Relaxed structures: Fm-3m LaS(100) on Fm-3m LaSe(100)

9 cells of LaS(100) on 8 of LaSe(100), with [01-1] along [001]; the film is strained by −2.2% and −2.2% in the plane and +0.9% along its normal. The learned potential PET-MAD placed the film on the substrate, for up to three pairs of terminations. DFT then relaxed up to 6 Å on each side of the interface, with the rest of the substrate held and the rest of the film rigid, and the same atoms of each slab alone.

The interface (68 La, 36 S and 32 Se atoms), relaxed in r2SCAN+rVV10:
136
Lattice="8.6033 8.6033 0 -8.6033 8.6033 0 0 0 34.56" pbc="T T F"
Se -0.001 0.008 6.553
Se -4.303 4.31 6.553
Se -0.001 4.31 6.553
Se 4.301 4.31 6.553
Se -4.303 8.611 6.553
Se -0.001 8.611 6.553
Se 4.3 8.611 6.553
Se -0.001 12.913 6.553
La -2.153 2.159 6.846
La 2.149 2.159 6.846
La -6.455 6.461 6.846
La -2.153 6.461 6.846
La 2.149 6.461 6.846
La 6.45 6.461 6.846
La -2.153 10.762 6.846
La 2.149 10.762 6.846
La -0.001 0.003 9.703
Se -2.152 2.154 9.748
Se 2.15 2.154 9.748
La -4.303 4.304 9.703
La -0.001 4.304 9.703
La 4.301 4.304 9.703
Se -6.454 6.455 9.748
Se -2.152 6.455 9.748
Se 2.15 6.456 9.748
Se 6.451 6.455 9.748
La -4.303 8.606 9.703
La -0.001 8.606 9.703
La 4.301 8.606 9.703
Se -2.152 10.757 9.748
Se 2.15 10.757 9.748
La -0.001 12.908 9.703
Se 4.302 8.604 12.703
Se -4.304 4.314 12.758
Se -0.001 4.302 12.759
La -6.448 6.459 12.763
La -2.158 6.459 12.766
La 2.152 6.457 12.78
La 6.448 6.455 12.781
Se -8.594 8.604 12.762
Se -4.304 8.604 12.799
Se -0.014 8.604 12.754
La -6.448 10.749 12.763
La -2.158 10.75 12.767
La 2.152 10.752 12.78
La 6.448 10.754 12.781
Se -4.304 12.894 12.758
Se -0.001 12.907 12.759
La 4.294 8.604 15.585
La -0.008 4.312 15.727
La 0.114 8.603 15.748
La -0.009 12.894 15.727
La 4.304 4.415 15.759
Se -6.439 6.471 15.821
Se -2.175 6.473 15.832
La 8.488 8.603 15.77
Se -6.439 10.736 15.82
Se -2.176 10.733 15.832
La 4.304 12.792 15.759
Se -2.129 2.171 15.858
Se 2.131 6.43 15.855
La -4.3 8.603 15.864
Se 2.131 10.777 15.855
Se -2.129 15.036 15.858
S 4.353 5.672 18.894
S -4.25 8.602 18.866
S 1.427 8.602 18.895
S 7.288 8.602 18.891
S 4.353 11.533 18.893
La -1.444 2.803 18.959
La 1.549 5.796 18.954
La -7.053 8.602 19.046
La -4.24 11.407 19.05
La 1.549 11.408 18.954
La -1.443 14.401 18.959
S 1.449 2.907 19.094
S -1.333 5.689 19.078
La -4.24 5.798 19.05
La -1.444 8.602 19.054
S -1.333 11.516 19.079
S 1.449 14.297 19.094
La 4.361 8.602 19.165
S -1.374 2.872 21.91
S -4.247 5.721 21.92
S 1.484 5.73 21.909
La 4.356 5.749 21.916
S -7.128 8.602 21.918
La -4.246 8.602 21.868
S -1.365 8.602 21.922
La 1.503 8.602 21.915
La 7.209 8.602 21.915
S -4.247 11.484 21.92
S 1.484 11.475 21.909
La 4.356 11.455 21.916
S -1.374 14.332 21.91
La 1.487 2.87 21.996
La -1.376 5.732 21.991
S 4.356 8.602 21.957
La -1.376 11.472 21.991
La 1.487 14.335 21.996
La -1.379 2.867 24.879
S 1.487 2.867 24.872
La -4.247 5.734 24.879
S -1.381 5.735 24.872
La 1.489 5.734 24.879
S 4.354 5.735 24.872
La -7.114 8.602 24.879
S -4.249 8.602 24.872
La -1.379 8.602 24.879
S 1.487 8.602 24.872
La 4.357 8.602 24.879
S 7.222 8.602 24.872
La -4.247 11.47 24.879
S -1.381 11.47 24.872
La 1.489 11.47 24.879
S 4.354 11.47 24.872
La -1.379 14.338 24.879
S 1.487 14.338 24.872
La 1.486 2.868 27.7
La -1.382 5.736 27.7
La 4.354 5.736 27.7
La -4.249 8.603 27.7
La 1.486 8.603 27.7
La 7.222 8.603 27.7
La -1.382 11.471 27.7
La 4.354 11.471 27.7
La 1.486 14.339 27.7
S -1.381 2.868 27.961
S -4.249 5.736 27.961
S 1.487 5.736 27.961
S -7.117 8.604 27.961
S -1.381 8.604 27.961
S 4.354 8.604 27.961
S -4.249 11.471 27.961
S 1.487 11.471 27.961
S -1.381 14.339 27.961

The strained slab of Fm-3m LaS(100) alone (36 La and 36 S atoms), relaxed in r2SCAN+rVV10:
72
Lattice="8.6033 8.6033 0 -8.6033 8.6033 0 0 0 22.4" pbc="T T F"
S 1.489 2.868 6.669
S -1.379 5.736 6.669
S 4.356 5.736 6.669
S -4.247 8.604 6.668
S 1.488 8.604 6.669
S 7.224 8.604 6.669
S -1.379 11.471 6.668
S 4.356 11.471 6.669
S 1.489 14.339 6.668
La -1.379 2.868 6.944
La -4.247 5.736 6.944
La 1.488 5.736 6.944
La -7.115 8.604 6.944
La -1.379 8.603 6.944
La 4.356 8.604 6.944
La -4.247 11.471 6.944
La 1.489 11.471 6.944
La -1.379 14.339 6.944
La 1.489 2.866 9.725
La -1.379 5.734 9.725
La 4.357 5.734 9.725
La -4.246 8.602 9.724
La 1.489 8.602 9.725
La 7.225 8.602 9.725
La -1.379 11.47 9.724
La 4.357 11.47 9.725
La 1.489 14.337 9.724
S -1.378 2.866 9.757
S -4.246 5.734 9.757
S 1.489 5.734 9.757
S -7.114 8.602 9.757
S -1.378 8.602 9.757
S 4.357 8.602 9.757
S -4.246 11.47 9.757
S 1.489 11.47 9.757
S -1.378 14.337 9.757
La -1.376 2.865 12.669
S 1.489 2.865 12.662
La -4.244 5.732 12.669
S -1.378 5.732 12.662
La 1.492 5.732 12.669
S 4.357 5.732 12.662
La -7.112 8.6 12.669
S -4.246 8.6 12.662
La -1.376 8.6 12.669
S 1.489 8.6 12.662
La 4.359 8.6 12.669
S 7.225 8.6 12.662
La -4.244 11.468 12.669
S -1.378 11.468 12.662
La 1.492 11.468 12.669
S 4.357 11.468 12.662
La -1.376 14.335 12.669
S 1.489 14.336 12.662
La 1.489 2.866 15.491
La -1.379 5.733 15.491
La 4.357 5.733 15.491
La -4.247 8.601 15.491
La 1.489 8.601 15.491
La 7.224 8.601 15.491
La -1.379 11.469 15.491
La 4.357 11.469 15.491
La 1.489 14.337 15.491
S -1.379 2.866 15.751
S -4.246 5.734 15.751
S 1.489 5.734 15.751
S -7.114 8.601 15.751
S -1.379 8.601 15.751
S 4.357 8.601 15.751
S -4.246 11.469 15.751
S 1.489 11.469 15.751
S -1.379 14.337 15.751
